Relaxed structures: Im-3m W(110) on Pnma PdGe(101)

13 cells of W(110) on 3 of PdGe(101), with [2-21] along [1-1-1]; the film is strained by +1.9% and −3.6% in the plane and +0.7% along its normal. The learned potential PET-MAD placed the film on the substrate, for up to three pairs of terminations. DFT then relaxed up to 6 Å on each side of the interface, with the rest of the substrate held and the rest of the film rigid, and the same atoms of each slab alone.

The interface (Ge36Pd36W78), relaxed in r2SCAN+rVV10:
150
Lattice="3.5183 8.5411 0 -10.5551 0 0 0 0 38.4" pbc="T T F"
Ge -6.163 4.496 6.881
Ge -2.644 4.496 6.881
Ge 0.874 4.496 6.881
Ge -9.673 0.857 7.404
Ge -6.154 0.857 7.404
Ge -2.636 0.857 7.404
Pd -7.914 2.71 7.675
Pd -4.395 2.71 7.675
Pd -0.877 2.71 7.675
Pd -6.16 6.882 7.809
Pd -2.642 6.882 7.809
Pd 0.876 6.882 7.809
Pd -7.92 0.208 9.272
Pd -4.402 0.208 9.272
Pd -0.884 0.208 9.272
Pd -6.158 4.379 9.357
Pd -2.64 4.379 9.357
Pd 0.878 4.379 9.357
Ge -7.919 6.243 9.429
Ge -4.401 6.243 9.429
Ge -0.883 6.243 9.429
Ge -7.918 2.654 10.114
Ge -4.399 2.654 10.114
Ge -0.881 2.654 10.114
Ge -9.678 0.507 11.05
Ge -6.16 0.507 11.05
Ge -2.642 0.507 11.05
Ge -6.156 5.48 11.717
Ge -2.638 5.48 11.717
Ge 0.88 5.48 11.717
Pd -6.157 2.99 11.921
Pd -2.639 2.99 11.921
Pd 0.88 2.99 11.921
Pd -4.398 7.289 11.889
Pd -0.88 7.289 11.889
Pd 2.639 7.289 11.889
Pd -9.666 0.485 13.53
Pd -2.634 0.477 13.532
Pd -7.894 4.807 13.502
Pd -4.39 4.815 13.511
Pd -0.884 4.824 13.474
Pd -6.145 0.481 13.553
Ge -7.897 2.302 13.717
Ge -4.394 2.296 13.688
Ge -0.884 2.309 13.704
Ge -4.386 7.297 14.407
Ge -0.881 7.308 14.402
Ge 2.66 7.293 14.383
Ge -6.158 5.134 15.315
Ge -2.612 5.22 15.307
Ge 0.87 5.206 15.265
Ge -9.714 1.526 15.981
Ge -2.562 1.554 16.017
Pd -7.976 3.373 16.038
Pd -4.345 3.379 15.974
Pd -0.852 3.418 15.988
Ge -6.202 1.606 16.134
Pd -6.15 7.599 16.186
Pd 0.911 7.645 16.179
Pd -2.629 7.684 16.254
Pd -6.112 5.159 17.773
Pd -2.31 5.266 17.809
Pd 0.611 5.323 17.752
Pd -0.795 0.733 17.878
Pd -8.125 1.025 17.93
Pd -4.34 1.235 17.866
Ge 2.568 6.795 18.083
Ge -4.363 7.029 18.082
Ge -4.054 3.704 18.34
Ge -0.864 7.376 18.259
Ge -0.786 3.152 18.423
Ge -8.237 3.55 18.437
W -2.436 1.02 20.281
W 0.325 1.65 20.337
W -4.58 5.579 20.332
W 0.875 6.888 20.345
W -5.133 0.314 20.42
W 0.575 4.275 20.436
W -7.24 4.935 20.424
W -1.868 6.268 20.445
W -7.002 7.579 20.367
W -4.324 8.209 20.443
W -7.518 2.256 20.489
W -4.895 2.896 20.492
W -2.207 3.662 20.456
W -1.185 0.013 22.564
W -9.047 0.661 22.63
W -3.625 1.958 22.627
W -0.923 2.628 22.604
W -8.768 3.295 22.639
W -3.38 4.596 22.644
W -0.652 5.26 22.629
W 2.06 5.936 22.606
W -5.784 6.578 22.62
W -3.092 7.214 22.644
W -0.369 7.886 22.604
W -6.341 1.295 22.674
W -6.071 3.953 22.652
W -5.11 0.327 24.879
W -2.404 0.987 24.861
W 0.291 1.645 24.863
W -7.558 2.305 24.884
W -4.842 2.955 24.881
W -2.137 3.612 24.871
W 0.564 4.277 24.868
W -7.284 4.935 24.874
W -4.579 5.59 24.88
W -1.865 6.243 24.869
W 0.843 6.906 24.862
W -7.019 7.562 24.863
W -4.31 8.213 24.887
W -1.192 0.003 27.115
W -9.041 0.66 27.115
W -6.335 1.317 27.115
W -3.628 1.974 27.115
W -0.922 2.631 27.115
W -8.77 3.288 27.115
W -6.064 3.945 27.115
W -3.358 4.602 27.115
W -0.651 5.259 27.115
W 2.055 5.916 27.115
W -5.793 6.573 27.115
W -3.087 7.23 27.115
W -0.381 7.887 27.115
W -5.114 0.33 29.356
W -2.408 0.987 29.356
W 0.299 1.644 29.356
W -7.55 2.301 29.356
W -4.843 2.958 29.356
W -2.137 3.615 29.356
W 0.569 4.272 29.356
W -7.279 4.929 29.356
W -4.573 5.586 29.356
W -1.866 6.243 29.356
W 0.84 6.9 29.356
W -7.008 7.557 29.356
W -4.302 8.214 29.356
W -9.035 0.656 31.523
W -6.329 1.313 31.523
W -3.622 1.97 31.523
W -0.916 2.627 31.523
W -8.764 3.284 31.523
W -6.058 3.941 31.523
W -3.352 4.598 31.523
W -0.645 5.255 31.523
W 2.061 5.912 31.523
W -5.787 6.569 31.523
W -3.081 7.226 31.523
W -0.375 7.883 31.523
W 2.332 8.54 31.523

The strained slab of Im-3m W(110) alone (W78), relaxed in r2SCAN+rVV10:
78
Lattice="3.5183 8.5411 0 -10.5551 0 0 0 0 25.6" pbc="T T F"
W -5.117 0.342 7.253
W -2.411 0.999 7.253
W 0.295 1.656 7.253
W -7.553 2.313 7.253
W -4.847 2.97 7.253
W -2.141 3.627 7.253
W 0.566 4.284 7.253
W -7.283 4.941 7.253
W -4.577 5.598 7.253
W -1.87 6.255 7.254
W 0.837 6.912 7.253
W -7.012 7.569 7.253
W -4.306 8.226 7.253
W -1.194 0.014 9.423
W -9.043 0.671 9.423
W -6.336 1.328 9.423
W -3.63 1.985 9.423
W -0.924 2.642 9.423
W -8.772 3.299 9.423
W -6.066 3.956 9.423
W -3.359 4.613 9.423
W -0.653 5.27 9.423
W 2.054 5.927 9.423
W -5.795 6.584 9.423
W -3.089 7.241 9.423
W -0.382 7.898 9.423
W -5.119 0.343 11.685
W -2.413 1 11.685
W 0.294 1.657 11.685
W -7.555 2.313 11.685
W -4.849 2.97 11.685
W -2.142 3.628 11.685
W 0.564 4.285 11.685
W -7.284 4.941 11.685
W -4.578 5.598 11.685
W -1.871 6.256 11.685
W 0.835 6.913 11.685
W -7.014 7.57 11.685
W -4.307 8.227 11.685
W -1.196 0.014 13.927
W -9.044 0.671 13.927
W -6.338 1.328 13.927
W -3.631 1.985 13.927
W -0.925 2.642 13.927
W -8.774 3.299 13.927
W -6.067 3.956 13.927
W -3.361 4.613 13.927
W -0.654 5.27 13.927
W 2.052 5.927 13.927
W -5.797 6.584 13.927
W -3.09 7.241 13.927
W -0.384 7.898 13.927
W -5.117 0.341 16.168
W -2.411 0.998 16.168
W 0.296 1.655 16.168
W -7.553 2.312 16.168
W -4.846 2.969 16.168
W -2.14 3.626 16.168
W 0.566 4.283 16.168
W -7.282 4.94 16.168
W -4.576 5.597 16.168
W -1.869 6.254 16.168
W 0.837 6.911 16.168
W -7.012 7.568 16.168
W -4.305 8.225 16.168
W -1.19 0.01 18.335
W -9.038 0.667 18.335
W -6.332 1.324 18.335
W -3.625 1.982 18.335
W -0.919 2.639 18.335
W -8.768 3.296 18.335
W -6.061 3.953 18.335
W -3.355 4.609 18.335
W -0.648 5.266 18.335
W 2.058 5.923 18.335
W -5.79 6.58 18.335
W -3.084 7.237 18.335
W -0.378 7.894 18.335

The interface (Ge36Pd36W78), relaxed in r2SCAN+rVV10:
150
Lattice="3.5183 8.5411 0 -10.5551 0 0 0 0 38.4" pbc="T T F"
Ge -7.918 1.617 7.005
Ge -4.4 1.617 7.005
Ge -0.882 1.617 7.005
Pd -7.916 4.086 7.126
Pd -4.398 4.086 7.126
Pd -0.88 4.086 7.126
Pd -6.163 8.366 7.145
Pd -2.645 8.366 7.145
Pd 0.873 8.366 7.145
Ge -4.4 6.556 7.634
Ge -0.882 6.556 7.634
Ge 2.637 6.556 7.634
Ge -6.157 4.451 8.737
Ge -2.639 4.451 8.737
Ge 0.879 4.451 8.737
Ge -9.671 0.856 9.353
Ge -6.153 0.856 9.353
Ge -2.634 0.856 9.353
Pd -7.911 2.615 9.604
Pd -4.393 2.615 9.604
Pd -0.875 2.615 9.604
Pd -6.159 6.872 9.626
Pd -2.641 6.872 9.626
Pd 0.877 6.872 9.626
Pd -7.917 0.154 11.195
Pd -4.399 0.154 11.195
Pd -0.88 0.154 11.195
Pd -6.156 4.383 11.236
Pd -2.638 4.383 11.236
Pd 0.88 4.383 11.236
Ge -7.918 6.21 11.377
Ge -4.399 6.21 11.377
Ge -0.881 6.21 11.377
Ge -7.916 2.639 12.051
Ge -4.398 2.639 12.051
Ge -0.88 2.639 12.051
Ge -9.675 0.497 12.977
Ge -6.157 0.497 12.977
Ge -2.639 0.497 12.977
Ge 0.919 5.45 13.651
Ge -6.179 5.47 13.713
Ge -2.645 5.457 13.667
Pd -0.865 7.293 13.736
Pd -6.18 3.003 13.846
Pd 0.875 2.961 13.841
Pd -4.424 7.285 13.808
Pd 2.629 7.296 13.85
Pd -2.628 2.979 13.851
Pd -0.82 4.845 15.347
Pd -9.708 0.544 15.434
Pd -6.161 0.475 15.44
Pd -4.361 4.852 15.418
Pd -2.645 0.542 15.46
Pd -7.967 4.862 15.468
Ge -7.918 2.327 15.613
Ge -4.426 2.338 15.605
Ge -0.894 2.371 15.671
Ge -0.852 7.215 16.152
Ge -4.409 7.262 16.294
Ge 2.591 7.299 16.377
Ge 0.95 5.136 17.622
Pd -4.832 3.437 17.82
Ge -2.952 5.015 17.798
Ge -9.646 1.814 17.912
Pd -7.729 3.34 17.893
Pd -0.966 3.541 17.884
Pd -2.498 7.439 17.91
Pd 0.677 7.668 17.983
Pd -6.129 7.899 17.971
Ge -6.075 1.298 18.119
Ge -2.902 1.651 18.125
Ge -6.228 5.458 18.13
W 0.775 3.6 20.148
W -1.682 5.581 20.127
W -4.138 7.569 20.239
W -1.386 8.228 20.236
W -2.193 0.305 20.349
W -10.101 0.957 20.323
W -7.436 1.672 20.273
W -4.664 2.296 20.321
W -1.954 2.926 20.301
W -7.081 4.285 20.348
W -4.352 4.939 20.276
W 1.037 6.21 20.259
W -6.827 6.877 20.347
W -0.458 4.595 22.448
W -2.882 6.576 22.448
W -6.151 0.648 22.485
W -3.441 1.307 22.514
W -0.732 1.98 22.51
W -8.596 2.616 22.497
W -5.874 3.273 22.509
W -3.158 3.955 22.484
W -8.326 5.234 22.507
W -5.594 5.908 22.518
W -0.197 7.21 22.471
W 2.512 7.873 22.534
W -5.328 8.529 22.497
W -2.224 0.324 24.748
W -10.063 0.98 24.748
W -7.363 1.635 24.738
W -4.658 2.297 24.741
W -1.947 2.954 24.737
W 0.753 3.612 24.741
W -7.095 4.264 24.744
W -4.375 4.923 24.739
W -1.679 5.582 24.728
W 1.018 6.236 24.745
W -6.818 6.889 24.748
W -4.106 7.549 24.736
W -1.41 8.205 24.731
W -6.144 0.652 26.985
W -3.437 1.309 26.985
W -0.731 1.966 26.985
W -8.579 2.623 26.985
W -5.873 3.28 26.985
W -3.167 3.937 26.985
W -0.46 4.594 26.985
W -8.309 5.251 26.985
W -5.602 5.908 26.985
W -2.896 6.565 26.985
W -0.19 7.222 26.985
W 2.517 7.879 26.985
W -5.332 8.536 26.985
W -2.217 0.322 29.226
W -10.065 0.979 29.226
W -7.359 1.636 29.226
W -4.652 2.293 29.226
W -1.946 2.95 29.226
W 0.76 3.607 29.226
W -7.088 4.264 29.226
W -4.382 4.921 29.226
W -1.675 5.578 29.226
W 1.031 6.235 29.226
W -6.818 6.892 29.226
W -4.111 7.549 29.226
W -1.405 8.206 29.226
W -6.138 0.648 31.393
W -3.431 1.306 31.393
W -0.725 1.962 31.393
W -8.573 2.619 31.393
W -5.867 3.276 31.393
W -3.161 3.933 31.393
W -0.454 4.59 31.393
W -8.303 5.247 31.393
W -5.596 5.904 31.393
W -2.89 6.561 31.393
W -0.184 7.219 31.393
W 2.523 7.875 31.393
W -5.326 8.533 31.393
